Relaxed structures from a DFT study of the etch step *ZrF4 + HCl(g) → *ZrF4-Cl + H (on 1 O) (HCl splitting its H-Cl bond) on fluorinated monoclinic ZrO2(-111), with 18.0 F per nm²

They can include metastable forms, forms that only their symmetry keeps from distorting, and reference structures, such as a clean host or a free molecule. Many lattices were held, and may come from another functional. Learned potentials proposed many of the starting structures, and made any amorphous part.

A slab (1 Cl, 48 F, 1 H, 48 O and 36 Zr atoms), relaxed in r2SCAN+rVV10 with the first 48 atoms held:
134
Lattice="11.9703 0 0 -4.9808 11.1149 0 0 0 27.5" pbc="T T F"
F 9.416 1.998 6.005
F 3.769 5.708 6.004
F -1.879 9.416 6
F 6.556 1.361 6.582
F 0.907 5.067 6.582
F 7.224 8.771 6.582
F 2.499 2.951 6.812
F 8.819 6.657 6.812
F 3.168 10.36 6.813
F -0.054 2.424 6.918
F 6.268 6.127 6.92
F 0.618 9.832 6.919
F 1.662 0.015 7.116
F 7.983 3.722 7.116
F 2.332 7.427 7.116
F 10.669 0.321 7.457
F 5.018 4.027 7.456
F -0.633 7.733 7.457
Zr 9.733 2.516 7.792
Zr 4.082 6.221 7.793
Zr -1.568 9.925 7.79
O 4.276 0.652 7.855
O -1.375 4.358 7.854
O 4.945 8.062 7.856
Zr 6.382 0.217 8.083
Zr 0.73 3.923 8.081
Zr 7.05 7.628 8.082
Zr 3.832 2.529 8.253
Zr -1.818 6.235 8.253
Zr 4.502 9.94 8.254
F 8.421 0.907 8.529
F 2.77 4.612 8.528
F -2.88 8.319 8.529
Zr 0.496 0.382 8.725
Zr 6.815 4.087 8.724
Zr 1.165 7.793 8.724
F 1.828 2.098 8.913
F 8.149 5.802 8.914
F 2.499 9.507 8.915
O 5.924 2.207 8.965
O 0.273 5.912 8.964
O 6.593 9.617 8.966
O -0.662 2.122 9.224
O 5.658 5.827 9.225
O 0.008 9.533 9.225
O 8.57 3.279 9.473
O 2.92 6.984 9.473
O -2.73 10.69 9.473
O 3.85 2.962 10.202
O -1.795 6.673 10.195
O 4.523 10.372 10.212
O 6.665 0.25 10.537
O 1.007 3.947 10.52
O 7.325 7.653 10.516
O 0.221 0.289 10.844
O 6.549 3.99 10.842
O 0.894 7.701 10.842
Zr 5.54 2.031 11.147
Zr -0.085 5.724 11.124
Zr 6.229 9.432 11.145
O 4.247 0.464 11.306
Zr -0.282 2.365 11.339
O -1.405 4.168 11.299
Zr 6.035 6.067 11.33
O 4.926 7.871 11.321
Zr 0.392 9.781 11.349
Zr 8.615 3.544 11.526
O 4.065 5.445 11.542
Zr 2.953 7.243 11.546
Zr -2.693 10.952 11.548
O 9.715 1.734 11.57
O -1.568 9.149 11.579
Zr -2.871 7.586 11.742
Zr 8.435 0.155 11.767
Zr 2.786 3.881 11.767
O 1.78 1.907 12.031
O 8.098 5.609 12.031
O 2.451 9.316 12.044
O 7.321 1.958 12.402
O 1.666 5.663 12.377
O -3.971 9.367 12.367
O 4.497 2.954 12.701
O -1.18 6.623 12.675
O 5.145 10.326 12.728
O -0.252 2.662 13.396
O 6.043 6.269 13.402
O 0.454 10.11 13.412
O 3.316 7.473 13.641
O 2.647 0.079 13.668
O 8.94 3.761 13.658
F 0.173 0.118 13.946
O 2.385 3.699 13.911
O -3.25 7.387 13.886
F 0.815 7.54 13.947
O 3.085 11.086 13.95
Zr 1.496 1.828 14.132
Zr 7.81 5.526 14.137
F 6.485 3.772 14.18
Zr 2.176 9.213 14.158
F 6.262 8.645 14.348
F -0.118 4.993 14.357
F 5.547 1.385 14.474
Zr 7.693 1.985 14.63
Zr -1.178 7.062 14.623
Zr 4.429 3.389 14.72
Zr 5.212 10.754 14.699
Zr 1.927 5.713 14.783
Zr -3.652 9.38 14.779
O 9.744 1.542 14.902
O -1.538 8.961 14.935
O 4 5.301 15.013
Zr -1.407 3.401 15.123
Zr 4.901 7.1 15.103
Zr -0.727 10.83 15.129
F 3.231 1.85 15.439
F -2.368 5.55 15.419
F 4.009 9.211 15.369
F 0.312 2.154 15.755
F 6.682 5.956 15.761
F 1.04 9.636 15.777
F 2.669 7.247 15.939
F 8.45 3.387 15.979
F 6.707 10.259 16.015
F -2.807 10.803 16.011
F 0.171 6.656 16.058
F 7.274 1.056 16.277
F 1.765 4.543 16.275
F 8.253 8.179 16.265
F 5.404 3.193 16.362
F 4.578 0.206 16.921
F -1.058 3.913 16.904
F 5.181 7.582 16.909
H 8.415 0.535 17.46
Cl 9.586 0.001 17.652

A slab (1 Cl, 48 F, 1 H, 48 O and 36 Zr atoms), relaxed in r2SCAN+rVV10 with the first 48 atoms held:
134
Lattice="11.9703 0 0 -4.9808 11.1149 0 0 0 27.5" pbc="T T F"
F 9.416 1.998 6.005
F 3.769 5.708 6.004
F -1.879 9.416 6
F 6.556 1.361 6.582
F 0.907 5.067 6.582
F 7.224 8.771 6.582
F 2.499 2.951 6.812
F 8.819 6.657 6.812
F 3.168 10.36 6.813
F -0.054 2.424 6.918
F 6.268 6.127 6.92
F 0.618 9.832 6.919
F 1.662 0.015 7.116
F 7.983 3.722 7.116
F 2.332 7.427 7.116
F 10.669 0.321 7.457
F 5.018 4.027 7.456
F -0.633 7.733 7.457
Zr 9.733 2.516 7.792
Zr 4.082 6.221 7.793
Zr -1.568 9.925 7.79
O 4.276 0.652 7.855
O -1.375 4.358 7.854
O 4.945 8.062 7.856
Zr 6.382 0.217 8.083
Zr 0.73 3.923 8.081
Zr 7.05 7.628 8.082
Zr 3.832 2.529 8.253
Zr -1.818 6.235 8.253
Zr 4.502 9.94 8.254
F 8.421 0.907 8.529
F 2.77 4.612 8.528
F -2.88 8.319 8.529
Zr 0.496 0.382 8.725
Zr 6.815 4.087 8.724
Zr 1.165 7.793 8.724
F 1.828 2.098 8.913
F 8.149 5.802 8.914
F 2.499 9.507 8.915
O 5.924 2.207 8.965
O 0.273 5.912 8.964
O 6.593 9.617 8.966
O -0.662 2.122 9.224
O 5.658 5.827 9.225
O 0.008 9.533 9.225
O 8.57 3.279 9.473
O 2.92 6.984 9.473
O -2.73 10.69 9.473
O 3.846 2.953 10.191
O -1.819 6.68 10.194
O 4.504 10.335 10.224
O 0.972 3.919 10.463
O 7.317 7.629 10.538
O 6.669 0.218 10.56
O 0.236 0.297 10.829
O 6.549 3.999 10.835
O 0.904 7.733 10.844
Zr 5.531 2.021 11.146
Zr -0.104 5.715 11.09
Zr 6.226 9.448 11.161
O 4.255 0.448 11.309
Zr -0.302 2.35 11.311
O -1.401 4.159 11.345
Zr 6.041 6.059 11.331
O 4.934 7.88 11.433
Zr 0.422 9.772 11.397
O 9.69 1.739 11.498
Zr 8.603 3.531 11.512
O 4.075 5.434 11.512
Zr -2.68 10.942 11.547
Zr 2.936 7.25 11.566
O -1.543 9.143 11.63
Zr 2.77 3.898 11.719
Zr 8.443 0.155 11.801
Zr -2.887 7.583 11.771
O 1.749 1.935 12.026
O 8.134 5.569 12.101
O 2.487 9.303 12.191
O 1.609 5.635 12.269
O -3.948 9.378 12.342
O 7.301 1.972 12.37
O 4.438 2.94 12.677
O -1.184 6.628 12.657
O 5.273 10.507 12.701
O -0.345 2.511 13.431
O 6.107 6.258 13.409
O 0.518 10.213 13.483
O 3.215 7.069 13.611
O 2.679 0.15 13.667
O 9.024 3.601 13.677
O 2.37 3.769 13.888
F 0.798 7.646 13.871
O 8.15 0.119 13.972
F 6.432 3.82 13.971
O -3.235 7.366 13.957
F 0.247 0.111 14.115
Zr 1.523 1.85 14.099
Zr 7.861 5.45 14.226
F -0.044 5 14.269
F 4.244 8.955 14.281
F 6.454 8.686 14.382
Zr 2.159 9.281 14.361
F 5.54 1.454 14.458
Zr 7.607 2.082 14.639
Zr -1.157 7.148 14.566
Zr 4.407 3.451 14.686
Zr 1.942 5.786 14.739
Zr 5.231 10.705 14.737
Zr 4.953 7.043 14.944
O -1.549 9.029 14.914
Zr -3.628 9.385 14.921
Zr -1.296 3.493 15.052
Zr -0.738 10.914 15.143
O 3.992 5.312 15.201
O 9.736 1.594 15.439
F 3.222 1.926 15.436
F -2.216 5.522 15.369
F 0.448 2.404 15.755
F 8.088 3.79 15.803
F 6.718 6.021 15.772
F 2.531 7.586 15.792
F 0.843 9.631 15.857
F 0.166 6.671 15.995
F -2.784 10.869 16.065
F 6.65 10.306 16.152
F 7.255 1.375 16.349
F 5.468 3.26 16.268
F 1.782 4.707 16.318
H 9.565 1.52 16.401
F -3.624 8.218 16.417
Cl 3.693 10.16 16.628
F 5.169 7.735 16.69
F 4.604 0.388 16.901
F -1.386 3.616 16.942

A slab (1 Cl, 48 F, 1 H, 48 O and 36 Zr atoms), relaxed in r2SCAN+rVV10 with the first 48 atoms held:
134
Lattice="11.9703 0 0 -4.9808 11.1149 0 0 0 27.5" pbc="T T F"
F 9.416 1.998 6.005
F 3.769 5.708 6.004
F -1.879 9.416 6
F 6.556 1.361 6.582
F 0.907 5.067 6.582
F 7.224 8.771 6.582
F 2.499 2.951 6.812
F 8.819 6.657 6.812
F 3.168 10.36 6.813
F -0.054 2.424 6.918
F 6.268 6.127 6.92
F 0.618 9.832 6.919
F 1.662 0.015 7.116
F 7.983 3.722 7.116
F 2.332 7.427 7.116
F 10.669 0.321 7.457
F 5.018 4.027 7.456
F -0.633 7.733 7.457
Zr 9.733 2.516 7.792
Zr 4.082 6.221 7.793
Zr -1.568 9.925 7.79
O 4.276 0.652 7.855
O -1.375 4.358 7.854
O 4.945 8.062 7.856
Zr 6.382 0.217 8.083
Zr 0.73 3.923 8.081
Zr 7.05 7.628 8.082
Zr 3.832 2.529 8.253
Zr -1.818 6.235 8.253
Zr 4.502 9.94 8.254
F 8.421 0.907 8.529
F 2.77 4.612 8.528
F -2.88 8.319 8.529
Zr 0.496 0.382 8.725
Zr 6.815 4.087 8.724
Zr 1.165 7.793 8.724
F 1.828 2.098 8.913
F 8.149 5.802 8.914
F 2.499 9.507 8.915
O 5.924 2.207 8.965
O 0.273 5.912 8.964
O 6.593 9.617 8.966
O -0.662 2.122 9.224
O 5.658 5.827 9.225
O 0.008 9.533 9.225
O 8.57 3.279 9.473
O 2.92 6.984 9.473
O -2.73 10.69 9.473
O 3.852 2.963 10.197
O -1.799 6.673 10.197
O 4.522 10.375 10.21
O 6.661 0.242 10.526
O 1.002 3.942 10.506
O 7.323 7.656 10.519
O 0.224 0.289 10.843
O 6.545 3.992 10.841
O 0.895 7.702 10.84
Zr 5.556 2.021 11.128
Zr -0.093 5.723 11.121
Zr 6.224 9.435 11.141
O 4.251 0.463 11.309
Zr -0.286 2.362 11.338
O -1.402 4.166 11.301
Zr 6.038 6.068 11.337
O 4.922 7.872 11.326
Zr 0.389 9.774 11.341
Zr 8.607 3.542 11.543
Zr 2.953 7.238 11.544
Zr -2.693 10.953 11.546
O 9.72 1.737 11.569
O 4.071 5.439 11.557
O -1.576 9.149 11.569
Zr 2.767 3.883 11.745
Zr -2.877 7.588 11.748
Zr 8.427 0.175 11.773
O 1.778 1.911 12.035
O 8.094 5.614 12.036
O 2.458 9.312 12.042
O 7.323 1.956 12.382
O 1.664 5.657 12.356
O -3.974 9.371 12.371
O 4.474 2.939 12.677
O -1.173 6.631 12.678
O 5.146 10.348 12.72
O -0.251 2.64 13.406
O 6.059 6.316 13.411
O 0.428 10.047 13.405
O 2.66 0.086 13.666
O 8.99 3.797 13.654
O 3.313 7.443 13.659
O 2.402 3.705 13.902
O -3.243 7.392 13.894
O 3.072 11.098 13.936
F 0.177 0.122 13.952
F 6.5 3.806 13.965
F 0.844 7.512 13.959
Zr 1.511 1.828 14.144
Zr 2.18 9.219 14.141
Zr 7.831 5.524 14.151
F 6.253 8.668 14.345
F 5.538 1.299 14.352
F -0.092 4.988 14.364
Zr 4.487 3.368 14.628
Zr -1.155 7.063 14.624
Zr 5.186 10.776 14.679
Zr 7.595 1.984 14.776
Zr 1.952 5.69 14.801
Zr -3.675 9.385 14.783
O 9.7 1.545 15.008
O 4.056 5.248 15.036
O -1.566 8.95 14.98
Zr -1.413 3.39 15.1
Zr 4.915 7.086 15.092
Zr -0.73 10.803 15.114
F 4.005 9.206 15.34
F 3.288 1.882 15.435
F -2.351 5.577 15.435
F 0.336 2.164 15.759
F 6.663 5.899 15.767
F 1.026 9.591 15.761
F 8.394 3.468 15.964
F 2.762 7.166 15.991
F 6.655 10.3 16.021
F -2.832 10.838 15.995
F 5.816 2.982 16.071
F 0.203 6.653 16.062
F 7.346 0.881 16.29
F 1.789 4.53 16.296
F 8.18 8.199 16.274
F 4.604 0.225 16.888
F -1.084 3.896 16.889
F 5.277 7.678 16.877
H 5.073 9.585 17.913
Cl 4.42 10.696 17.869

A slab (1 Cl, 48 F, 1 H, 48 O and 36 Zr atoms), relaxed in r2SCAN+rVV10 with the first 48 atoms held:
134
Lattice="11.9703 0 0 -4.9808 11.1149 0 0 0 27.5" pbc="T T F"
F 9.416 1.998 6.005
F 3.769 5.708 6.004
F -1.879 9.416 6
F 6.556 1.361 6.582
F 0.907 5.067 6.582
F 7.224 8.771 6.582
F 2.499 2.951 6.812
F 8.819 6.657 6.812
F 3.168 10.36 6.813
F -0.054 2.424 6.918
F 6.268 6.127 6.92
F 0.618 9.832 6.919
F 1.662 0.015 7.116
F 7.983 3.722 7.116
F 2.332 7.427 7.116
F 10.669 0.321 7.457
F 5.018 4.027 7.456
F -0.633 7.733 7.457
Zr 9.733 2.516 7.792
Zr 4.082 6.221 7.793
Zr -1.568 9.925 7.79
O 4.276 0.652 7.855
O -1.375 4.358 7.854
O 4.945 8.062 7.856
Zr 6.382 0.217 8.083
Zr 0.73 3.923 8.081
Zr 7.05 7.628 8.082
Zr 3.832 2.529 8.253
Zr -1.818 6.235 8.253
Zr 4.502 9.94 8.254
F 8.421 0.907 8.529
F 2.77 4.612 8.528
F -2.88 8.319 8.529
Zr 0.496 0.382 8.725
Zr 6.815 4.087 8.724
Zr 1.165 7.793 8.724
F 1.828 2.098 8.913
F 8.149 5.802 8.914
F 2.499 9.507 8.915
O 5.924 2.207 8.965
O 0.273 5.912 8.964
O 6.593 9.617 8.966
O -0.662 2.122 9.224
O 5.658 5.827 9.225
O 0.008 9.533 9.225
O 8.57 3.279 9.473
O 2.92 6.984 9.473
O -2.73 10.69 9.473
O 3.85 2.962 10.2
O -1.799 6.672 10.199
O 4.521 10.373 10.205
O 6.658 0.24 10.52
O 1.005 3.945 10.511
O 7.324 7.653 10.514
O 0.224 0.288 10.842
O 6.543 3.991 10.84
O 0.894 7.698 10.841
Zr 5.557 2.019 11.127
Zr -0.094 5.724 11.125
Zr 6.228 9.431 11.13
O 4.254 0.46 11.315
Zr -0.287 2.361 11.336
O -1.4 4.165 11.302
Zr 6.036 6.066 11.339
O 4.922 7.871 11.321
Zr 0.387 9.77 11.343
Zr 8.605 3.541 11.543
Zr 2.954 7.243 11.547
Zr -2.694 10.95 11.548
O 9.72 1.736 11.565
O 4.067 5.44 11.563
O -1.58 9.146 11.567
Zr 8.419 0.175 11.761
Zr 2.766 3.881 11.75
Zr -2.883 7.587 11.752
O 1.775 1.909 12.038
O 8.091 5.616 12.033
O 2.448 9.312 12.043
O 7.322 1.957 12.375
O 1.666 5.66 12.369
O -3.98 9.368 12.372
O 4.477 2.94 12.683
O -1.176 6.636 12.684
O 5.146 10.346 12.698
O -0.253 2.628 13.406
O 6.055 6.301 13.413
O 0.413 10.016 13.414
O 9.004 3.816 13.646
O 2.672 0.091 13.659
O 3.333 7.481 13.664
O 2.4 3.694 13.906
O -3.254 7.39 13.906
O 3.061 11.089 13.912
F 0.18 0.103 13.968
F 6.506 3.79 13.978
F 0.846 7.497 13.976
Zr 1.513 1.815 14.152
Zr 7.826 5.519 14.151
Zr 2.178 9.216 14.159
F 5.538 1.271 14.346
F 6.219 8.665 14.342
F -0.101 4.981 14.361
Zr 4.492 3.362 14.628
Zr -1.162 7.065 14.631
Zr 5.168 10.774 14.641
Zr 7.577 1.951 14.812
Zr 1.943 5.675 14.805
Zr -3.716 9.371 14.816
O 9.688 1.547 14.962
O 4.044 5.238 15.038
O -1.607 8.944 15.02
Zr -1.422 3.383 15.075
Zr 4.905 7.081 15.107
Zr -0.748 10.787 15.105
F 3.293 1.881 15.438
F -2.349 5.572 15.444
F 3.975 9.277 15.434
F 0.33 2.171 15.757
F 6.659 5.875 15.767
F 1.003 9.573 15.767
F 8.391 3.45 15.96
F 2.738 7.168 15.977
F 6.552 10.298 16.042
F -2.899 10.867 15.975
F 5.836 2.919 16.067
F 0.179 6.639 16.073
F 7.402 0.788 16.292
F 1.757 4.517 16.297
F 8.111 8.195 16.299
F 4.57 0.207 16.883
F -1.123 3.844 16.907
F 5.238 7.609 16.889
H 10.515 2.23 18.12
Cl 10.082 1.031 18.302
